Relaxed structures from a DFT study of an adatom of Sb on free-standing monolayer 1T-ZrSe2

They can include metastable forms and reference structures, such as a clean host or a free molecule. Learned potentials proposed many of the starting structures, and made any amorphous part.

A slab (SbSe72Zr36, charge +1), relaxed in r2SCAN+rVV10:
109
Lattice="22.7573 0 0 -11.3786 19.7084 0 0 0 19" pbc="T T F"
Se 0 4.375 7.104
Se 5.711 7.649 7.105
Se 9.489 7.626 7.134
Se 13.269 7.625 7.134
Se 17.047 7.648 7.106
Se -1.904 7.668 7.069
Se 1.905 7.669 7.069
Se 7.596 10.934 7.092
Se 11.38 10.911 7.103
Se 15.162 10.934 7.093
Se -3.803 10.968 7.067
Se 0.001 10.977 7.056
Se 3.804 10.968 7.068
Se 9.497 14.177 7.09
Se 13.262 14.177 7.092
Se -5.702 14.271 7.118
Se -1.903 14.272 7.096
Se 1.904 14.273 7.096
Se 5.702 14.272 7.117
Se 5.676 1.119 7.224
Se 9.466 1.095 7.21
Se 13.292 1.095 7.211
Se 17.081 1.12 7.224
Se 7.583 4.349 7.196
Se 11.379 4.35 7.197
Se 15.174 4.349 7.197
Se 3.821 4.368 7.161
Se 18.937 4.368 7.16
Se 0.001 17.547 7.161
Se -7.631 17.578 7.25
Se -3.818 17.555 7.186
Se 3.818 17.555 7.186
Se 7.63 17.578 7.246
Se 1.826 1.052 7.321
Se 20.932 1.052 7.32
Se 11.38 17.646 7.307
Zr 0.001 6.6 8.64
Zr -5.676 9.845 8.637
Zr 5.677 9.846 8.637
Zr -1.893 9.871 8.616
Zr 1.895 9.872 8.616
Zr -3.785 13.145 8.645
Zr 0.001 13.147 8.641
Zr 3.788 13.146 8.645
Zr 9.52 16.283 8.612
Zr 13.238 16.28 8.616
Zr -1.899 3.337 8.704
Zr 1.901 3.337 8.705
Zr -3.781 6.591 8.66
Zr 3.782 6.592 8.659
Zr 7.586 6.574 8.712
Zr 11.379 6.556 8.733
Zr 15.172 6.573 8.713
Zr 9.472 9.818 8.674
Zr 13.286 9.818 8.674
Zr 11.379 13.035 8.703
Zr -7.55 13.098 8.672
Zr 7.552 13.1 8.67
Zr -5.704 16.418 8.746
Zr -1.899 16.421 8.701
Zr 1.901 16.422 8.702
Zr 5.705 16.421 8.746
Zr 11.38 0.002 8.753
Zr 3.857 0.096 8.764
Zr 18.905 0.098 8.762
Zr 5.704 3.331 8.809
Zr 9.486 3.288 8.782
Zr 13.272 3.288 8.784
Zr 17.055 3.33 8.809
Zr -3.767 19.7 8.802
Zr 3.77 19.701 8.803
Zr 0.001 0.111 9.08
Se -1.891 5.55 10.245
Se 1.891 5.551 10.245
Se -3.777 8.792 10.209
Se 0 8.794 10.189
Se 3.778 8.793 10.209
Se 7.568 8.776 10.245
Se 15.191 8.776 10.246
Se -5.671 12.033 10.223
Se -1.892 12.048 10.201
Se 1.893 12.048 10.201
Se 5.673 12.034 10.222
Se 9.469 12.013 10.241
Se 13.288 12.013 10.242
Se 0 15.312 10.247
Se 7.607 15.269 10.249
Se 7.586 2.199 10.35
Se 11.378 2.18 10.338
Se 5.667 5.532 10.294
Se 9.474 5.497 10.307
Se 13.284 5.497 10.308
Se 17.092 5.531 10.295
Se 11.379 8.765 10.257
Se -7.605 15.268 10.252
Se -3.79 15.305 10.262
Se 3.791 15.305 10.262
Se 11.377 15.254 10.252
Se -5.698 18.608 10.335
Se -1.888 18.587 10.323
Se 1.888 18.588 10.323
Se 5.7 18.608 10.334
Se 3.777 2.228 10.351
Se 15.172 2.199 10.35
Se 18.981 2.227 10.351
Se -0.001 2.47 10.375
Se -9.382 18.393 10.456
Se 9.38 18.394 10.456
Sb 11.378 19.111 11.944

A slab (SbSe72Zr36, charge +1), relaxed in r2SCAN+rVV10:
109
Lattice="22.7573 0 0 -11.3786 19.7084 0 0 0 19" pbc="T T F"
Se -3.807 10.943 7.244
Se -0.001 10.943 7.224
Se 3.805 10.943 7.242
Se -1.905 14.239 7.224
Se 1.901 14.238 7.223
Se -0.001 17.534 7.241
Se 1.854 1.072 7.334
Se 5.706 1.132 7.29
Se 9.482 1.117 7.285
Se 13.275 1.117 7.285
Se 17.054 1.131 7.295
Se 20.901 1.073 7.334
Se -0.001 4.341 7.304
Se 3.833 4.38 7.289
Se 7.592 4.385 7.316
Se 11.38 4.393 7.318
Se 15.17 4.383 7.321
Se 18.927 4.376 7.296
Se -1.903 7.647 7.258
Se 1.901 7.649 7.256
Se 5.708 7.657 7.286
Se 9.493 7.661 7.318
Se 13.268 7.661 7.321
Se 17.051 7.656 7.29
Se 7.603 10.939 7.287
Se 11.38 10.945 7.321
Se 15.154 10.941 7.291
Se -5.71 14.24 7.26
Se 5.706 14.238 7.255
Se 9.504 14.202 7.293
Se 13.252 14.204 7.296
Se -7.624 17.541 7.31
Se -3.807 17.533 7.257
Se 3.805 17.533 7.255
Se 7.618 17.539 7.299
Se 11.379 17.567 7.335
Zr 11.382 -0.001 8.826
Zr 18.906 0.047 8.809
Zr 3.859 0.059 8.803
Zr 1.975 3.314 8.801
Zr 20.787 3.312 8.81
Zr 0.001 6.576 8.833
Zr 3.795 6.599 8.847
Zr -5.686 9.855 8.831
Zr -1.893 9.861 8.795
Zr 1.894 9.861 8.794
Zr 5.687 9.858 8.828
Zr -3.787 13.141 8.796
Zr 0 13.14 8.781
Zr 3.786 13.139 8.794
Zr 7.563 13.127 8.847
Zr 9.493 16.348 8.804
Zr 13.258 16.34 8.808
Zr -5.687 16.424 8.835
Zr -1.894 16.419 8.794
Zr 1.892 16.42 8.792
Zr 5.683 16.42 8.83
Zr -3.764 19.698 8.848
Zr 3.772 19.697 8.847
Zr 5.738 3.316 8.91
Zr 9.498 3.289 8.88
Zr 13.264 3.288 8.881
Zr 17.026 3.309 8.918
Zr -3.793 6.596 8.852
Zr 7.596 6.583 8.88
Zr 11.38 6.571 8.904
Zr 15.164 6.58 8.885
Zr 9.477 9.843 8.882
Zr 13.28 9.842 8.886
Zr -7.562 13.123 8.854
Zr 11.376 13.087 8.915
Zr 22.753 0.001 8.952
Se 3.791 2.192 10.431
Se 7.598 2.177 10.44
Se 11.38 2.169 10.432
Se 15.16 2.173 10.443
Se 18.971 2.186 10.437
Se -1.903 5.492 10.401
Se 1.906 5.492 10.397
Se 5.682 5.494 10.44
Se 17.077 5.492 10.445
Se -3.776 8.78 10.396
Se 0 8.772 10.372
Se 3.777 8.78 10.393
Se 7.567 8.771 10.434
Se 15.191 8.771 10.437
Se -5.664 12.049 10.397
Se -1.89 12.049 10.356
Se 1.889 12.05 10.356
Se 5.664 12.05 10.393
Se 9.461 12.044 10.443
Se 13.293 12.043 10.445
Se -7.578 15.317 10.401
Se -3.783 15.325 10.372
Se 0 15.323 10.355
Se 3.782 15.325 10.37
Se 7.573 15.315 10.397
Se 11.376 15.335 10.435
Se -5.672 18.617 10.398
Se -1.887 18.592 10.393
Se 1.887 18.591 10.392
Se 5.67 18.611 10.399
Se 0.008 2.412 10.532
Se 9.478 5.473 10.452
Se 13.28 5.472 10.454
Se 11.378 8.765 10.455
Se -9.295 18.512 10.537
Se 9.29 18.499 10.529
Sb 0.011 0.002 11.777

A slab (SbSe72Zr36, charge +1, net moment 2 μB), relaxed in r2SCAN+rVV10:
109
Lattice="22.7573 0 0 -11.3786 19.7084 0 0 0 19" pbc="T T F"
Se 1.92 1.106 7.087
Se 5.748 1.147 7.131
Se 17.012 1.145 7.131
Se 20.839 1.104 7.087
Se 0.001 4.386 7.102
Se 3.828 4.392 7.141
Se 18.931 4.391 7.139
Se -1.905 7.668 7.12
Se 1.907 7.668 7.121
Se -3.803 10.949 7.123
Se 3.805 10.949 7.125
Se 0.001 10.956 7.114
Se 9.494 14.137 7.101
Se 13.263 14.137 7.1
Se -5.701 14.238 7.124
Se -1.899 14.244 7.116
Se 1.9 14.244 7.116
Se 5.702 14.237 7.125
Se -3.798 17.546 7.143
Se 0.001 17.544 7.141
Se 3.799 17.545 7.143
Se 11.378 17.519 7.09
Se 9.487 1.12 7.181
Se 13.272 1.12 7.18
Se 7.604 4.387 7.19
Se 11.379 4.385 7.212
Se 15.155 4.386 7.187
Se 9.493 7.649 7.196
Se 13.265 7.649 7.195
Se 5.711 7.657 7.16
Se 17.048 7.657 7.156
Se 7.6 10.922 7.156
Se 11.379 10.908 7.168
Se 15.158 10.923 7.153
Se -7.626 17.559 7.154
Se 7.625 17.558 7.151
Zr 0.002 0.067 8.525
Zr 3.923 0.108 8.612
Zr 18.839 0.107 8.615
Zr 9.501 16.276 8.568
Zr 13.259 16.274 8.569
Zr 7.638 -0.001 8.748
Zr 11.381 0.005 8.733
Zr 15.123 0 8.747
Zr -1.917 3.338 8.663
Zr 1.92 3.339 8.663
Zr -3.79 6.599 8.699
Zr 0 6.59 8.673
Zr 3.792 6.6 8.701
Zr -5.679 9.851 8.708
Zr -1.892 9.867 8.681
Zr 1.893 9.868 8.682
Zr 5.681 9.852 8.711
Zr -7.551 13.099 8.705
Zr -3.784 13.142 8.679
Zr 0.001 13.143 8.683
Zr 3.786 13.143 8.681
Zr 7.553 13.1 8.706
Zr 11.38 13.05 8.748
Zr -5.694 16.423 8.685
Zr -1.895 16.417 8.684
Zr 1.898 16.418 8.684
Zr 5.697 16.424 8.684
Zr 9.494 3.297 8.784
Zr 13.267 3.297 8.783
Zr 5.724 3.351 8.766
Zr 17.036 3.35 8.763
Zr 7.598 6.588 8.761
Zr 11.381 6.566 8.786
Zr 15.163 6.588 8.758
Zr 9.478 9.831 8.759
Zr 13.283 9.831 8.757
Se 0.001 2.167 10.207
Se -1.894 12.054 10.248
Se 1.895 12.055 10.249
Se -7.616 15.33 10.226
Se 7.619 15.331 10.227
Se 11.38 15.338 10.231
Se -9.454 18.548 10.246
Se 9.458 18.548 10.244
Se -5.72 18.633 10.248
Se 5.722 18.633 10.25
Se 3.774 2.186 10.26
Se 7.579 2.187 10.318
Se 11.381 2.174 10.335
Se 15.182 2.187 10.317
Se 18.985 2.187 10.26
Se -1.884 5.473 10.252
Se 1.886 5.473 10.253
Se 5.666 5.497 10.314
Se 9.474 5.482 10.343
Se 13.287 5.482 10.342
Se 17.094 5.497 10.311
Se -3.773 8.768 10.27
Se 0.001 8.763 10.25
Se 3.776 8.769 10.272
Se 7.565 8.77 10.32
Se 11.381 8.766 10.334
Se 15.195 8.77 10.318
Se 9.468 12.047 10.3
Se 13.292 12.047 10.298
Se -5.672 12.054 10.271
Se 5.674 12.054 10.272
Se -3.805 15.337 10.253
Se 0.001 15.331 10.251
Se 3.808 15.338 10.253
Se -1.895 18.595 10.296
Se 1.898 18.595 10.295
Sb 11.383 19 11.913

A slab (SbSe72Zr36, charge +2, net moment 1 μB), relaxed in HSE06:
109
Lattice="22.7534 0 0 -11.3767 19.705 0 0 0 19" pbc="T T F"
Se 1.891 1.09 7.279
Se 5.739 1.144 7.286
Se 9.487 1.12 7.321
Se 13.266 1.121 7.321
Se 17.015 1.145 7.285
Se 20.863 1.091 7.277
Se 0 4.329 7.311
Se 3.862 4.397 7.282
Se 7.609 4.392 7.345
Se 15.145 4.393 7.347
Se 18.892 4.398 7.285
Se -1.91 7.651 7.277
Se 1.908 7.651 7.274
Se 5.715 7.656 7.316
Se 17.038 7.657 7.321
Se -3.808 10.94 7.28
Se -0.001 10.943 7.255
Se 3.806 10.939 7.274
Se 7.605 10.928 7.318
Se 11.378 10.92 7.348
Se 15.15 10.929 7.323
Se -5.706 14.227 7.282
Se -1.902 14.234 7.258
Se 1.899 14.234 7.255
Se 5.706 14.227 7.276
Se 9.5 14.162 7.285
Se 13.255 14.162 7.287
Se -7.628 17.541 7.318
Se -3.797 17.533 7.281
Se -0.001 17.532 7.279
Se 3.796 17.533 7.277
Se 7.627 17.54 7.312
Se 11.377 17.521 7.279
Se 11.378 4.394 7.361
Se 9.495 7.656 7.359
Se 13.261 7.656 7.362
Zr -0.001 0 8.762
Zr 3.906 0.081 8.769
Zr 18.85 0.078 8.768
Zr 2.021 3.342 8.765
Zr 20.733 3.341 8.767
Zr 0 6.578 8.824
Zr -1.889 9.862 8.821
Zr 1.888 9.862 8.819
Zr -3.78 13.139 8.825
Zr 0 13.137 8.818
Zr 3.78 13.138 8.819
Zr 9.492 16.285 8.768
Zr 13.259 16.283 8.768
Zr -5.681 16.417 8.831
Zr -1.892 16.41 8.823
Zr 1.891 16.41 8.822
Zr 5.68 16.416 8.825
Zr 5.766 3.33 8.923
Zr 9.504 3.29 8.924
Zr 13.25 3.29 8.925
Zr 16.989 3.328 8.925
Zr -3.803 6.616 8.873
Zr 3.804 6.616 8.868
Zr 7.602 6.586 8.922
Zr 15.153 6.585 8.926
Zr 9.474 9.83 8.923
Zr 13.279 9.829 8.927
Zr -5.683 9.855 8.863
Zr 5.683 9.855 8.857
Zr 11.376 13.047 8.927
Zr -7.548 13.103 8.877
Zr 7.549 13.103 8.871
Zr -3.744 19.691 8.875
Zr 0.001 19.699 8.862
Zr 3.746 19.691 8.872
Zr 11.377 6.568 8.951
Se 3.789 2.19 10.404
Se 18.966 2.187 10.405
Se -1.898 5.458 10.389
Se 1.9 5.459 10.387
Se -3.773 8.772 10.424
Se 0.001 8.752 10.386
Se 3.774 8.772 10.419
Se -1.891 12.044 10.386
Se 1.892 12.044 10.383
Se 5.666 12.05 10.42
Se -5.666 12.05 10.426
Se -7.601 15.332 10.393
Se -3.797 15.329 10.391
Se 0.001 15.32 10.386
Se 3.797 15.328 10.386
Se 7.598 15.331 10.389
Se 11.376 15.33 10.406
Se -5.701 18.622 10.393
Se -1.892 18.587 10.425
Se 1.893 18.587 10.423
Se 5.7 18.62 10.389
Se 7.59 2.174 10.464
Se 11.377 2.163 10.472
Se 15.164 2.172 10.464
Se 0.002 2.319 10.468
Se 5.676 5.489 10.461
Se 9.474 5.471 10.494
Se 13.278 5.47 10.495
Se 17.078 5.487 10.465
Se 7.561 8.771 10.468
Se 11.376 8.764 10.495
Se 15.192 8.77 10.473
Se 9.461 12.045 10.464
Se 13.29 12.045 10.467
Se -9.372 18.547 10.472
Se 9.368 18.545 10.469
Sb 0.001 0 11.745

A slab (SbSe72Zr36, charge +1), relaxed in HSE06:
109
Lattice="22.7534 0 0 -11.3767 19.705 0 0 0 19" pbc="T T F"
Se -3.803 10.943 7.241
Se -0.003 10.941 7.222
Se 3.8 10.942 7.231
Se -1.905 14.236 7.226
Se 1.899 14.236 7.222
Se 5.704 14.239 7.249
Se -0.002 17.527 7.24
Se 1.851 1.069 7.35
Se 5.701 1.126 7.291
Se 9.479 1.11 7.277
Se 13.275 1.111 7.278
Se 17.056 1.126 7.296
Se -0.002 4.335 7.312
Se 3.827 4.374 7.286
Se 7.588 4.378 7.299
Se 11.379 4.386 7.298
Se 15.171 4.378 7.308
Se 18.93 4.37 7.298
Se -1.901 7.644 7.257
Se 1.897 7.645 7.25
Se 5.702 7.653 7.268
Se 9.49 7.658 7.293
Se 13.268 7.658 7.299
Se 17.053 7.653 7.279
Se 7.6 10.94 7.267
Se 11.379 10.946 7.3
Se 15.155 10.942 7.278
Se -5.707 14.24 7.26
Se 9.503 14.206 7.286
Se 13.252 14.207 7.291
Se -7.625 17.539 7.32
Se -3.808 17.528 7.26
Se 3.805 17.529 7.254
Se 7.62 17.538 7.306
Se 11.377 17.567 7.349
Se 20.9 1.071 7.35
Zr 18.906 0.047 8.817
Zr 3.856 0.06 8.811
Zr 1.973 3.311 8.806
Zr 20.784 3.308 8.819
Zr -3.792 6.594 8.845
Zr 0.001 6.575 8.83
Zr 3.794 6.597 8.834
Zr -5.685 9.852 8.818
Zr -1.893 9.858 8.792
Zr 1.893 9.859 8.786
Zr 5.686 9.855 8.805
Zr -7.561 13.12 8.846
Zr -3.786 13.137 8.794
Zr 0 13.137 8.779
Zr 3.785 13.136 8.785
Zr 7.561 13.123 8.832
Zr 9.494 16.345 8.807
Zr 13.253 16.337 8.812
Zr -5.685 16.419 8.836
Zr -1.894 16.415 8.794
Zr 1.892 16.416 8.791
Zr 5.682 16.417 8.827
Zr -3.765 19.693 8.844
Zr 0.003 19.702 8.817
Zr 3.771 19.692 8.842
Zr 5.739 3.315 8.898
Zr 9.497 3.287 8.861
Zr 13.26 3.286 8.864
Zr 17.02 3.309 8.907
Zr 7.594 6.581 8.854
Zr 11.378 6.568 8.875
Zr 15.161 6.578 8.865
Zr 9.475 9.839 8.854
Zr 13.278 9.838 8.862
Zr 11.374 13.079 8.898
Zr 22.748 0.001 8.984
Se 1.891 12.045 10.346
Se 3.799 2.197 10.428
Se 7.601 2.181 10.425
Se 11.377 2.172 10.414
Se 15.152 2.176 10.429
Se 18.959 2.189 10.436
Se -1.904 5.496 10.397
Se 1.911 5.497 10.39
Se 5.687 5.497 10.42
Se 9.477 5.475 10.424
Se 13.273 5.473 10.429
Se 17.068 5.494 10.43
Se -3.78 8.778 10.385
Se 0.002 8.772 10.364
Se 3.782 8.779 10.375
Se 7.568 8.768 10.405
Se 11.374 8.761 10.424
Se 15.184 8.767 10.415
Se -5.666 12.042 10.386
Se -1.889 12.045 10.352
Se 5.665 12.041 10.374
Se 9.459 12.033 10.42
Se 13.288 12.033 10.426
Se -7.576 15.306 10.397
Se -3.781 15.32 10.37
Se 0.001 15.319 10.351
Se 3.781 15.317 10.362
Se 7.57 15.302 10.388
Se 11.373 15.319 10.428
Se -5.666 18.613 10.396
Se -1.884 18.591 10.385
Se 1.885 18.589 10.384
Se 5.663 18.605 10.394
Se 0.011 2.421 10.542
Se -9.284 18.5 10.547
Se 9.28 18.487 10.538
Sb 0.016 -0.002 11.778

A slab (SbSe72Zr36, charge +1, net moment 2 μB), relaxed in HSE06:
109
Lattice="22.7534 0 0 -11.3767 19.705 0 0 0 19" pbc="T T F"
Se 1.93 1.109 7.083
Se 5.752 1.148 7.135
Se 17.003 1.136 7.121
Se 20.82 1.101 7.068
Se -0.001 4.387 7.101
Se 3.828 4.391 7.146
Se 18.923 4.389 7.127
Se -1.907 7.67 7.119
Se 1.902 7.668 7.125
Se 17.044 7.656 7.141
Se -3.802 10.948 7.13
Se 3.796 10.946 7.131
Se 7.591 10.916 7.147
Se 11.372 10.894 7.15
Se 15.157 10.919 7.142
Se -0.004 10.956 7.126
Se 9.483 14.134 7.081
Se 13.258 14.134 7.082
Se -5.698 14.234 7.131
Se -1.902 14.239 7.131
Se 1.893 14.24 7.126
Se 5.693 14.231 7.119
Se 3.789 17.54 7.145
Se 11.371 17.496 7.079
Se 9.48 1.113 7.191
Se 13.264 1.112 7.179
Se 7.602 4.381 7.196
Se 11.372 4.376 7.207
Se 15.146 4.379 7.175
Se 9.486 7.641 7.183
Se 13.259 7.641 7.176
Se 5.705 7.653 7.159
Se -3.797 17.54 7.162
Se -0.005 17.535 7.157
Se -7.631 17.556 7.185
Se 7.618 17.552 7.153
Zr -0.002 0.064 8.493
Zr 3.938 0.118 8.613
Zr 18.831 0.114 8.613
Zr -1.922 3.334 8.649
Zr 9.505 16.265 8.562
Zr 13.253 16.252 8.576
Zr 11.383 0.003 8.736
Zr 15.123 0.001 8.743
Zr 1.913 3.34 8.656
Zr 17.034 3.353 8.746
Zr -3.796 6.592 8.694
Zr -0.012 6.591 8.673
Zr 3.785 6.601 8.699
Zr 15.166 6.586 8.739
Zr -5.682 9.841 8.703
Zr 9.481 9.825 8.741
Zr 13.288 9.823 8.736
Zr -1.903 9.861 8.689
Zr 1.885 9.867 8.686
Zr 5.677 9.85 8.701
Zr 11.383 13.034 8.717
Zr -7.553 13.085 8.703
Zr -3.792 13.132 8.692
Zr -0.005 13.137 8.696
Zr 3.785 13.145 8.681
Zr 7.555 13.095 8.69
Zr -5.695 16.411 8.695
Zr -1.897 16.406 8.698
Zr 1.9 16.412 8.691
Zr 5.703 16.426 8.67
Zr 9.499 3.296 8.785
Zr 13.271 3.299 8.774
Zr 5.728 3.356 8.772
Zr 7.601 6.588 8.755
Zr 11.388 6.564 8.773
Zr -3.732 19.698 8.766
Se -0.002 2.155 10.184
Se 18.978 2.192 10.246
Se -1.884 5.466 10.245
Se 1.883 5.466 10.246
Se 0 8.757 10.248
Se -7.619 15.319 10.226
Se 3.813 15.334 10.245
Se 7.62 15.324 10.212
Se 11.374 15.31 10.214
Se -9.489 18.549 10.23
Se 9.481 18.549 10.218
Se 5.724 18.629 10.244
Se 3.773 2.189 10.251
Se 7.58 2.192 10.32
Se 11.383 2.176 10.328
Se 15.181 2.191 10.306
Se 5.667 5.499 10.311
Se 9.476 5.484 10.333
Se 13.287 5.483 10.33
Se 17.089 5.495 10.301
Se -3.777 8.763 10.267
Se 3.779 8.766 10.265
Se 7.567 8.769 10.301
Se 11.381 8.763 10.313
Se 15.19 8.765 10.302
Se -5.678 12.044 10.274
Se -1.897 12.048 10.257
Se 1.899 12.05 10.252
Se 5.68 12.049 10.261
Se 9.472 12.039 10.279
Se 13.284 12.034 10.284
Se -3.809 15.332 10.26
Se 0.003 15.328 10.259
Se -5.724 18.633 10.253
Se -1.891 18.593 10.306
Se 1.9 18.594 10.294
Sb 11.379 18.956 11.932

A slab (SbSe72Zr36, net moment 1 μB), relaxed in HSE06:
109
Lattice="22.7534 0 0 -11.3767 19.705 0 0 0 19" pbc="T T F"
Se 5.671 1.091 7.142
Se 9.476 1.101 7.094
Se 13.276 1.107 7.103
Se 3.798 4.35 7.14
Se 7.575 4.367 7.114
Se 11.38 4.382 7.109
Se 15.183 4.371 7.14
Se -1.892 7.64 7.094
Se 1.891 7.636 7.089
Se 5.69 7.65 7.089
Se 9.486 7.66 7.101
Se 13.272 7.659 7.108
Se 17.056 7.654 7.102
Se -3.795 10.943 7.064
Se 0.006 10.937 7.051
Se 3.799 10.944 7.059
Se 15.161 10.948 7.093
Se 7.597 10.953 7.089
Se 11.382 10.962 7.114
Se -5.696 14.241 7.086
Se -1.897 14.232 7.053
Se 1.909 14.232 7.052
Se 9.508 14.242 7.141
Se 13.268 14.25 7.142
Se 5.71 14.25 7.09
Se -7.598 17.524 7.14
Se -3.803 17.518 7.087
Se 0.002 17.521 7.065
Se 3.814 17.524 7.095
Se 17.061 1.126 7.15
Se 0.001 4.325 7.178
Se 18.932 4.367 7.15
Se 7.631 17.542 7.178
Se 1.801 1.023 7.315
Se 11.392 17.634 7.315
Se 20.967 1.032 7.362
Zr 1.905 9.849 8.624
Zr -5.689 9.866 8.636
Zr -1.886 9.856 8.617
Zr 5.691 9.851 8.629
Zr -3.786 13.137 8.623
Zr 0.006 13.134 8.605
Zr 3.8 13.131 8.625
Zr -1.893 16.416 8.624
Zr 1.898 16.411 8.619
Zr -0.012 19.7 8.638
Zr 18.89 0.043 8.69
Zr 1.948 3.257 8.704
Zr 5.709 3.281 8.715
Zr 9.48 3.284 8.666
Zr 13.253 3.287 8.681
Zr 20.785 3.324 8.69
Zr -3.791 6.604 8.674
Zr 0.013 6.564 8.688
Zr 3.787 6.565 8.671
Zr 7.579 6.574 8.657
Zr 11.368 6.574 8.677
Zr 15.157 6.584 8.68
Zr 9.473 9.855 8.657
Zr 13.273 9.853 8.665
Zr -7.576 13.146 8.658
Zr 7.585 13.144 8.671
Zr 11.39 13.121 8.714
Zr -9.473 16.42 8.73
Zr -5.685 16.419 8.672
Zr 5.699 16.412 8.689
Zr 9.53 16.391 8.705
Zr -7.579 19.699 8.73
Zr -3.796 19.694 8.66
Zr 3.762 19.687 8.675
Zr 17.018 3.311 8.768
Zr -11.361 19.697 9.162
Se 7.607 2.176 10.243
Se 11.37 2.174 10.227
Se 5.698 5.489 10.239
Se 9.477 5.474 10.227
Se 13.265 5.479 10.239
Se -3.783 8.788 10.208
Se 0.002 8.783 10.201
Se 3.791 8.779 10.202
Se 7.577 8.763 10.214
Se 11.375 8.762 10.227
Se 15.179 8.772 10.225
Se -5.664 12.039 10.204
Se -1.883 12.044 10.177
Se 1.894 12.043 10.177
Se 5.67 12.033 10.202
Se 9.472 12.027 10.239
Se 13.297 12.03 10.242
Se -3.765 15.31 10.2
Se 0.005 15.314 10.178
Se 3.772 15.312 10.202
Se -1.881 18.591 10.205
Se 1.875 18.587 10.21
Se 3.823 2.199 10.3
Se 15.135 2.177 10.264
Se 18.949 2.196 10.306
Se -1.919 5.529 10.253
Se 1.916 5.523 10.252
Se 17.059 5.51 10.263
Se -7.538 15.291 10.255
Se 7.552 15.285 10.253
Se 11.385 15.295 10.301
Se -5.635 18.588 10.255
Se 5.63 18.603 10.254
Se -9.287 18.499 10.406
Se 0.006 2.514 10.455
Se 9.202 18.444 10.454
Sb 22.096 0.379 11.949

A slab (SbSe72Zr36, net moment 1 μB), relaxed in HSE06:
109
Lattice="22.7534 0 0 -11.3767 19.705 0 0 0 19" pbc="T T F"
Se 5.658 1.086 7.036
Se 9.472 1.097 6.98
Se 13.28 1.105 6.992
Se 17.065 1.137 7.037
Se 3.767 4.359 7.042
Se 7.566 4.371 6.998
Se 11.379 4.385 6.993
Se 15.187 4.38 7.026
Se 1.886 7.647 7.001
Se -1.887 7.651 7.008
Se 5.684 7.656 6.988
Se 9.485 7.666 6.998
Se 13.276 7.667 7.006
Se 17.067 7.66 7.011
Se -3.791 10.947 6.985
Se 0.001 10.943 6.974
Se 3.795 10.946 6.975
Se 7.597 10.95 7.002
Se 11.384 10.965 7.035
Se 15.166 10.951 7.013
Se -5.696 14.243 7.007
Se -1.898 14.232 6.971
Se 1.905 14.235 6.967
Se 5.711 14.247 7.01
Se 9.517 14.212 7.049
Se -3.811 17.515 6.994
Se 0.001 17.517 6.968
Se 3.818 17.524 7.004
Se -0.004 4.352 7.061
Se 18.972 4.366 7.069
Se 13.264 14.246 7.074
Se -7.612 17.523 7.058
Se 7.646 17.548 7.131
Se 1.769 1.023 7.255
Se 20.973 1.032 7.277
Se 11.378 17.643 7.281
Zr 11.356 0.003 8.529
Zr 9.474 3.281 8.544
Zr 7.578 6.565 8.549
Zr 5.68 9.833 8.539
Zr -1.89 9.855 8.547
Zr 1.898 9.851 8.54
Zr -3.786 13.141 8.545
Zr 0 13.137 8.527
Zr 3.789 13.137 8.534
Zr -1.896 16.424 8.534
Zr 1.894 16.418 8.529
Zr 3.775 0.01 8.636
Zr 18.877 0.096 8.589
Zr 1.895 3.262 8.644
Zr 5.686 3.283 8.594
Zr 13.261 3.288 8.565
Zr 17.045 3.331 8.645
Zr -3.775 6.581 8.576
Zr 0.009 6.563 8.596
Zr 3.778 6.554 8.566
Zr 11.369 6.565 8.566
Zr 15.165 6.583 8.572
Zr 9.478 9.841 8.574
Zr 13.283 9.842 8.576
Zr -5.678 9.858 8.553
Zr -7.564 13.145 8.579
Zr 7.56 13.106 8.592
Zr 9.522 16.301 8.601
Zr -5.688 16.431 8.592
Zr 5.693 16.424 8.604
Zr -3.811 19.7 8.558
Zr 3.753 19.7 8.581
Zr -1.892 3.295 8.654
Zr 11.408 13.096 8.656
Zr -9.469 16.419 8.657
Zr 11.37 19.701 9.142
Se 7.602 2.187 10.125
Se 11.366 2.183 10.109
Se 15.135 2.193 10.146
Se 5.695 5.487 10.129
Se 9.475 5.469 10.114
Se 13.267 5.477 10.127
Se 11.378 8.749 10.132
Se -3.783 8.781 10.124
Se 0.006 8.785 10.119
Se 3.792 8.774 10.111
Se 7.573 8.75 10.117
Se 15.181 8.763 10.135
Se -5.662 12.038 10.124
Se 1.895 12.048 10.095
Se 5.665 12.028 10.118
Se -1.883 12.05 10.102
Se -3.765 15.319 10.115
Se 0.005 15.325 10.091
Se 3.77 15.316 10.115
Se -1.882 18.604 10.103
Se 1.872 18.6 10.11
Se 3.829 2.209 10.201
Se 18.925 2.204 10.221
Se -1.905 5.533 10.178
Se 1.913 5.527 10.17
Se 17.061 5.51 10.163
Se 9.466 12.011 10.157
Se 13.305 12.02 10.169
Se -7.534 15.29 10.178
Se 7.556 15.272 10.162
Se 11.374 15.291 10.231
Se -5.632 18.599 10.163
Se 5.625 18.618 10.154
Se 0.003 2.443 10.347
Se 9.184 18.448 10.349
Se -9.253 18.489 10.344
Sb 10.856 19.379 12.033
